Relaxed structures from a DFT study of the etch step *Ta + *OH + HF(g) → *Ta-F + H2O(g) (HF turning OH into H2O) on amorphous Ta2O5 with 4.7 OH per nm²

They can include metastable forms, forms that only their symmetry keeps from distorting, and reference structures, such as a clean host or a free molecule. Many lattices were held, and may come from another functional. Learned potentials proposed many of the starting structures, and made any amorphous part.

A slab (1 F, 11 H, 65 O and 24 Ta atoms), relaxed in r2SCAN+rVV10 with the first 49 atoms held:
101
Lattice="11.1278 0 0 -0.443 11.4116 0 0 0 27.5" pbc="T T F"
H 3.724 9.519 6
H 2.882 7.387 6.176
O 2.842 9.295 6.318
O 2.924 6.495 6.567
H 0.595 9.244 6.573
H 1.854 0.684 7.546
O 0.745 9.534 7.479
H 6.773 5.905 7.679
O 9.882 7.999 7.74
O 7.698 6.181 7.752
O 4.599 10.291 7.785
O 2.536 0.328 8.125
O 4.84 5.154 8.054
Ta 2.679 9.712 8.248
Ta 3.183 6.081 8.387
O 7.596 0.341 8.471
O 9.711 10.951 8.577
H 5.228 4.593 8.747
O 1.61 5.16 8.701
O 10.525 2.332 8.774
O 10.202 5.142 8.752
Ta 9.133 6.652 8.841
O 3.209 7.957 8.753
Ta 5.841 0.005 9.033
O 1.934 2.64 8.963
Ta 10.502 9.309 9.037
O 4.866 1.625 9.154
Ta 9.224 1.087 9.33
Ta 0.371 3.85 9.551
O 7.918 2.576 9.663
O 1.227 9.525 9.707
Ta 3.028 1.444 9.814
O 8.508 8.423 9.819
O 3.427 10.754 9.916
O -0.254 7.551 10.129
O 3.652 5.793 10.381
O 8.093 5.995 10.474
O 5.946 4.169 10.618
O 5.814 10.594 10.649
Ta 7.89 4.029 10.814
O 9.86 3.814 10.904
O 9.649 0.663 11.041
O 5.704 8.032 10.97
O 10.435 9.963 11.014
O 1.763 1.004 11.234
O 3.557 2.826 11.165
O 1.224 3.877 11.188
Ta 7.494 7.897 11.373
O 2.809 8.551 11.393
Ta 0.822 8.513 11.501
Ta 4.332 4.607 11.551
Ta 4.385 9.481 11.649
Ta 0.215 0.008 12.249
O 1.288 6.728 12.241
O 7.646 9.397 12.494
O 3.85 11.188 12.531
O -0.036 2.032 12.597
O 8.03 3.571 12.609
Ta 1.986 2.687 12.72
O 10.304 8.08 12.735
O 1.032 10.009 12.702
O 5.42 5.501 12.865
Ta 10.046 3.604 12.989
O 2.943 4.578 12.955
O 10.089 5.44 13.033
O 7.767 6.833 13.016
O 4.635 8.816 13.36
O 3.607 2.291 13.668
O 9.716 11.002 13.66
O 1.673 0.869 13.764
Ta 1.624 5.86 13.786
O 0.85 3.912 13.883
O 7.43 0.341 14.126
Ta 3.546 0.368 14.094
Ta 9.677 7.076 14.132
Ta 8.097 10.214 14.194
Ta 6.524 5.926 14.314
O 3.032 6.863 14.439
O 9.421 3.17 14.773
O 0.219 6.636 14.93
O 8.748 8.539 14.997
O 3.042 10.073 14.992
O 8.38 5.715 15.169
O 6.358 4.275 15.264
O 5.589 7.135 15.271
Ta 3.965 8.427 15.272
O 6.184 9.736 15.302
O 4.957 0.832 15.367
Ta 8.101 3.822 15.931
Ta 6.698 0.454 15.956
H 6.427 9.15 16.035
O 8.271 11.041 16.117
O 7.406 2.147 16.49
F 2.514 7.999 16.466
H 8.515 10.488 16.866
O 4.694 8.811 17.096
O 8.706 4.392 17.627
O 5.875 11.096 17.635
H 4.023 8.534 17.732
H 5.418 10.218 17.661
H 8.711 3.884 18.442
